Relaxed structures: Fm-3m Ag(100) on Pm-3m KZnF3(100)

10 cells of Ag(100) on 5 of KZnF3(100), with [021] along [012]; the film is strained by −1.2% and −1.2% in the plane and +1.6% along its normal. The learned potential PET-MAD placed the film on the substrate, for up to three pairs of terminations. DFT then relaxed up to 6 Å on each side of the interface, with the rest of the substrate held and the rest of the film rigid, and the same atoms of each slab alone.

The interface (Ag60F75K25Zn25), relaxed in r2SCAN+rVV10:
185
Lattice="4.0344 8.0688 0 -8.0688 4.0344 0 0 0 44.8" pbc="T T F"
F -2.022 2.016 6.932
F -6.057 6.05 6.932
F -2.022 6.05 6.932
F 2.012 6.05 6.932
F -2.022 10.085 6.932
K -4.037 4.032 7.1
K -0.003 4.032 7.1
K -4.037 8.067 7.1
K -0.003 8.067 7.1
K 4.032 8.067 7.1
Zn -2.021 2.017 8.925
Zn -6.055 6.051 8.925
Zn -2.021 6.051 8.925
Zn 2.014 6.051 8.925
Zn -2.021 10.086 8.925
F -0.003 2.015 8.968
F -6.055 4.034 8.968
F -2.021 4.034 8.968
F 2.014 4.034 8.968
F -4.037 6.049 8.968
F -0.003 6.049 8.968
F -2.021 8.069 8.968
F 2.014 8.069 8.968
F -4.037 10.083 8.968
F -0.003 10.083 8.968
F -2.018 2.016 10.954
K -4.036 4.03 10.991
K -0.002 4.031 10.991
F -6.053 6.05 10.954
F -2.018 6.05 10.954
F 2.016 6.05 10.954
K -4.036 8.065 10.991
K -0.002 8.065 10.991
K 4.033 8.065 10.991
F -2.018 10.085 10.954
F -4.034 2.017 12.97
Zn -2.017 2.017 12.97
F 0 2.017 12.97
F -6.052 4.034 12.97
F -2.017 4.034 12.97
F 2.017 4.034 12.97
Zn -6.052 6.052 12.97
F -4.034 6.052 12.97
Zn -2.017 6.052 12.97
F 0 6.052 12.97
Zn 2.017 6.052 12.97
F -2.017 8.069 12.97
F 2.017 8.069 12.97
F -4.034 10.086 12.97
Zn -2.017 10.086 12.97
K 0 0 14.987
F -2.017 2.017 14.987
K -4.034 4.034 14.987
K 0 4.034 14.987
F -6.052 6.052 14.987
F -2.017 6.052 14.987
F 2.017 6.052 14.987
K -4.034 8.069 14.987
K 0 8.069 14.987
F -2.017 10.086 14.987
F -4.034 2.017 17.005
Zn -2.017 2.017 17.005
F 0 2.017 17.005
F -6.052 4.034 17.005
F -2.017 4.034 17.005
F 2.017 4.034 17.005
Zn -6.052 6.052 17.005
F -4.034 6.052 17.005
Zn -2.017 6.052 17.005
F 0 6.052 17.005
Zn 2.017 6.052 17.005
F -2.017 8.069 17.005
F 2.017 8.069 17.005
F -4.034 10.086 17.005
Zn -2.017 10.086 17.005
K 0 0 19.022
F -2.017 2.017 19.022
K -4.034 4.034 19.022
K 0 4.034 19.022
F -6.052 6.052 19.022
F -2.017 6.052 19.022
F 2.017 6.052 19.022
K -4.034 8.069 19.022
K 0 8.069 19.022
F -2.017 10.086 19.022
F -4.036 2.021 21.036
Zn -2.017 2.018 21.028
F 0.002 2.015 21.032
F -6.051 4.036 21.046
F -2.015 4.037 21.035
F 2.017 4.036 21.028
Zn -6.051 6.054 21.036
F -4.036 6.052 21.029
Zn -2.017 6.054 21.035
F 0.002 6.052 21.045
Zn 2.019 6.052 21.037
F -2.016 8.07 21.026
F 2.014 8.067 21.035
F -4.034 10.088 21.026
Zn -2.018 10.087 21.035
F -2.014 2.017 23.034
K -4.032 8.07 23.047
K -4.033 4.039 23.051
K 0.007 4.037 23.053
F 2.045 6.035 23.056
F -6.037 6.079 23.053
F -2.036 6.075 23.052
K -0.005 8.068 23.052
K 4.034 8.067 23.053
F -2.039 10.064 23.054
F -4.033 2.029 24.991
Zn -2.017 2.022 25.027
F -0.001 2.011 24.997
F -6.053 4.037 24.965
F -2.007 4.036 24.99
F -4.02 6.059 25.03
F 0.002 6.054 24.966
F -6.043 8.059 25.044
F -2.02 8.082 25.038
F 2.009 8.073 24.994
Zn -6.048 6.042 25.06
Zn -2.003 6.054 25.057
Zn 2.006 6.053 25.064
F -4.043 10.084 25.051
Zn -2.016 10.102 25.06
Ag 0.753 1.71 27.549
Ag -4.841 2.479 27.549
Ag 1.173 4.544 27.499
Ag -4.491 5.315 27.502
Ag 1.605 7.367 27.539
Ag -1.234 7.715 27.498
Ag -4.066 8.146 27.468
Ag -3.628 10.978 27.494
Ag -1.66 4.892 27.56
Ag -2.045 2.097 27.695
Ag 2.801 5.719 29.547
Ag -2.458 9.352 29.55
Ag -0.818 0.457 29.618
Ag -0.408 3.322 29.625
Ag -3.274 3.73 29.626
Ag -6.08 4.112 29.562
Ag -0.026 6.131 29.563
Ag -2.857 6.543 29.554
Ag -5.668 6.941 29.551
Ag 0.353 8.934 29.619
Ag 0.788 1.689 31.691
Ag -2.046 2.094 31.694
Ag -4.879 2.5 31.691
Ag 1.194 4.519 31.684
Ag -1.639 4.929 31.691
Ag -4.469 5.333 31.685
Ag 1.585 7.331 31.691
Ag -1.248 7.74 31.684
Ag -4.063 8.148 31.671
Ag -3.656 10.96 31.683
Ag -0.835 0.481 33.793
Ag -0.431 3.306 33.793
Ag -3.255 3.709 33.793
Ag -6.079 4.112 33.793
Ag 2.796 5.726 33.793
Ag -0.028 6.13 33.793
Ag -2.852 6.533 33.793
Ag -5.676 6.937 33.793
Ag 0.376 8.954 33.793
Ag -2.448 9.357 33.793
Ag 0.777 1.69 35.876
Ag -2.047 2.093 35.876
Ag -4.871 2.497 35.876
Ag 1.18 4.514 35.876
Ag -1.644 4.918 35.876
Ag -4.468 5.321 35.876
Ag 1.584 7.338 35.876
Ag -1.24 7.742 35.876
Ag -4.064 8.145 35.876
Ag -3.661 10.969 35.876
Ag -0.837 0.481 37.919
Ag -0.434 3.305 37.919
Ag -3.258 3.709 37.919
Ag -6.082 4.112 37.919
Ag 2.793 5.726 37.919
Ag -0.031 6.129 37.919
Ag -2.855 6.533 37.919
Ag -5.679 6.936 37.919
Ag 0.373 8.953 37.919
Ag -2.451 9.357 37.919

The strained slab of Fm-3m Ag(100) alone (Ag60), relaxed in r2SCAN+rVV10:
60
Lattice="4.0344 8.0688 0 -8.0688 4.0344 0 0 0 24" pbc="T T F"
Ag 0.779 1.694 6.788
Ag -2.045 2.097 6.788
Ag -4.869 2.501 6.788
Ag 1.183 4.518 6.788
Ag -1.641 4.921 6.788
Ag -4.466 5.325 6.788
Ag 1.586 7.342 6.788
Ag -1.238 7.745 6.788
Ag -4.062 8.149 6.788
Ag -3.659 10.973 6.788
Ag -0.834 0.483 8.831
Ag -0.431 3.307 8.831
Ag -3.255 3.711 8.831
Ag -6.079 4.114 8.831
Ag 2.797 5.728 8.831
Ag -0.027 6.131 8.831
Ag -2.851 6.535 8.831
Ag -5.676 6.938 8.831
Ag 0.376 8.955 8.831
Ag -2.448 9.359 8.831
Ag 0.78 1.694 10.932
Ag -2.044 2.097 10.932
Ag -4.868 2.5 10.932
Ag 1.183 4.518 10.932
Ag -1.641 4.921 10.932
Ag -4.465 5.324 10.932
Ag 1.587 7.342 10.932
Ag -1.237 7.745 10.932
Ag -4.061 8.149 10.932
Ag -3.658 10.973 10.932
Ag -0.833 0.483 13.038
Ag -0.43 3.308 13.038
Ag -3.254 3.711 13.038
Ag -6.078 4.114 13.038
Ag 2.798 5.728 13.038
Ag -0.026 6.132 13.038
Ag -2.85 6.535 13.038
Ag -5.674 6.939 13.038
Ag 0.377 8.956 13.038
Ag -2.447 9.359 13.038
Ag 0.778 1.692 15.12
Ag -2.046 2.095 15.12
Ag -4.87 2.499 15.12
Ag 1.182 4.516 15.12
Ag -1.642 4.92 15.12
Ag -4.466 5.323 15.12
Ag 1.585 7.34 15.12
Ag -1.239 7.744 15.12
Ag -4.063 8.147 15.12
Ag -3.659 10.971 15.12
Ag -0.836 0.483 17.163
Ag -0.432 3.307 17.163
Ag -3.256 3.711 17.163
Ag -6.08 4.114 17.163
Ag 2.795 5.728 17.163
Ag -0.029 6.131 17.163
Ag -2.853 6.535 17.163
Ag -5.677 6.938 17.163
Ag 0.374 8.955 17.163
Ag -2.45 9.359 17.163

The interface (Ag60F75K25Zn25), relaxed in r2SCAN+rVV10:
185
Lattice="4.0344 8.0688 0 -8.0688 4.0344 0 0 0 44.8" pbc="T T F"
F -4.041 2.02 6.777
Zn -2.025 2.018 6.843
F -0.006 2.02 6.777
F -6.061 4.033 6.774
F -2.027 4.033 6.774
F 2.008 4.033 6.774
Zn -6.059 6.052 6.843
F -4.041 6.055 6.777
Zn -2.025 6.052 6.843
F -0.006 6.055 6.777
Zn 2.01 6.052 6.843
F -2.027 8.067 6.774
F 2.008 8.067 6.774
F -4.041 10.089 6.777
Zn -2.025 10.087 6.843
F -2.021 2.017 8.829
K -4.039 4.034 8.761
K -0.005 4.034 8.761
F -6.055 6.051 8.829
F -2.021 6.051 8.829
F 2.013 6.051 8.829
K -4.039 8.068 8.761
K -0.005 8.068 8.761
K 4.029 8.068 8.761
F -2.021 10.085 8.829
Zn -2.021 2.019 10.844
F -0.004 2.017 10.839
F -6.056 4.036 10.841
F -2.022 4.036 10.841
F 2.013 4.036 10.841
Zn -6.055 6.053 10.844
F -4.038 6.051 10.839
Zn -2.021 6.053 10.844
F -0.004 6.051 10.839
Zn 2.013 6.053 10.844
F -2.022 8.071 10.841
F 2.013 8.071 10.841
F -4.038 10.085 10.839
Zn -2.021 10.088 10.844
F -0.004 10.085 10.839
K 0 0 12.854
F -2.017 2.017 12.854
K -4.034 4.034 12.854
K 0 4.034 12.854
F -6.052 6.052 12.854
F -2.017 6.052 12.854
F 2.017 6.052 12.854
K -4.034 8.069 12.854
K 0 8.069 12.854
F -2.017 10.086 12.854
F -4.034 2.017 14.871
Zn -2.017 2.017 14.871
F 0 2.017 14.871
F -6.052 4.034 14.871
F -2.017 4.034 14.871
F 2.017 4.034 14.871
Zn -6.052 6.052 14.871
F -4.034 6.052 14.871
Zn -2.017 6.052 14.871
F 0 6.052 14.871
Zn 2.017 6.052 14.871
F -2.017 8.069 14.871
F 2.017 8.069 14.871
F -4.034 10.086 14.871
Zn -2.017 10.086 14.871
K 0 0 16.889
F -2.017 2.017 16.889
K -4.034 4.034 16.889
K 0 4.034 16.889
F -6.052 6.052 16.889
F -2.017 6.052 16.889
F 2.017 6.052 16.889
K -4.034 8.069 16.889
K 0 8.069 16.889
F -2.017 10.086 16.889
F -4.034 2.017 18.906
Zn -2.017 2.017 18.906
F 0 2.017 18.906
F -6.052 4.034 18.906
F -2.017 4.034 18.906
F 2.017 4.034 18.906
Zn -6.052 6.052 18.906
F -4.034 6.052 18.906
Zn -2.017 6.052 18.906
F 0 6.052 18.906
Zn 2.017 6.052 18.906
F -2.017 8.069 18.906
F 2.017 8.069 18.906
F -4.034 10.086 18.906
Zn -2.017 10.086 18.906
K 0.001 0 20.887
F -2.014 2.029 20.916
K -4.033 4.035 20.886
K 0 4.035 20.888
F -2.017 6.042 20.916
F 2.029 6.049 20.917
F -6.055 6.053 20.92
K -4.034 8.07 20.888
K 0.001 8.07 20.881
F -2.027 10.087 20.916
F -4.032 2.021 22.871
Zn -2.019 2.015 22.947
F -0.007 2.022 22.894
F -6.055 4.027 22.883
F -2.015 4.034 22.92
F 2.021 4.041 22.892
F -4.027 6.049 22.881
F -0.002 6.05 22.87
Zn -6.051 6.051 22.943
Zn -2.015 6.056 22.946
Zn 2.015 6.055 22.947
F -2.019 8.074 22.874
F 2.022 8.069 22.868
F -4.032 10.085 22.921
Zn -2.012 10.086 22.946
K -4.034 4.033 24.727
K 0.004 4.04 24.731
K -4.028 8.065 24.729
K -0.001 8.07 24.71
K 4.031 8.069 24.73
F -6.044 6.041 24.913
F -1.997 6.097 24.942
F 1.975 6.089 24.942
F -2.052 1.972 24.951
F -1.965 10.069 24.951
Ag -2.455 1.392 27.615
Ag -1.298 9.859 27.612
Ag 1.173 6.584 27.655
Ag -1.697 6.991 27.652
Ag 0.359 0.982 27.824
Ag -2.076 4.197 27.763
Ag -4.917 4.619 27.815
Ag -4.518 7.412 27.847
Ag -4.099 10.241 27.768
Ag 0.758 3.776 27.852
Ag -3.707 2.948 29.746
Ag -0.057 8.235 29.665
Ag -0.899 2.585 29.81
Ag -6.521 3.361 29.801
Ag 2.369 5.026 29.825
Ag -0.457 5.439 29.776
Ag -3.268 5.796 29.814
Ag 2.732 7.839 29.761
Ag -2.846 8.622 29.765
Ag -6.115 6.205 29.872
Ag 0.325 0.961 31.903
Ag -2.5 1.368 31.881
Ag 0.739 3.804 31.906
Ag -2.082 4.192 31.894
Ag -4.9 4.579 31.902
Ag 1.146 6.634 31.885
Ag -1.659 7.023 31.885
Ag -4.484 7.424 31.905
Ag -1.266 9.827 31.88
Ag -4.092 10.247 31.894
Ag -0.869 2.58 34.006
Ag -3.693 2.984 34.006
Ag -6.517 3.387 34.006
Ag 2.359 5.001 34.006
Ag -0.465 5.404 34.006
Ag -3.289 5.808 34.006
Ag -6.113 6.211 34.006
Ag 2.762 7.825 34.006
Ag -0.062 8.229 34.006
Ag -2.886 8.632 34.006
Ag 0.34 0.965 36.088
Ag -2.485 1.368 36.088
Ag 0.743 3.789 36.088
Ag -2.081 4.192 36.088
Ag -4.905 4.596 36.088
Ag 1.146 6.613 36.088
Ag -1.678 7.016 36.088
Ag -4.502 7.42 36.088
Ag -1.274 9.84 36.088
Ag -4.098 10.244 36.088
Ag -0.871 2.58 38.132
Ag -3.696 2.983 38.132
Ag -6.52 3.387 38.132
Ag 2.356 5.001 38.132
Ag -0.468 5.404 38.132
Ag -3.292 5.807 38.132
Ag -6.116 6.211 38.132
Ag 2.76 7.825 38.132
Ag -0.065 8.228 38.132
Ag -2.889 8.632 38.132
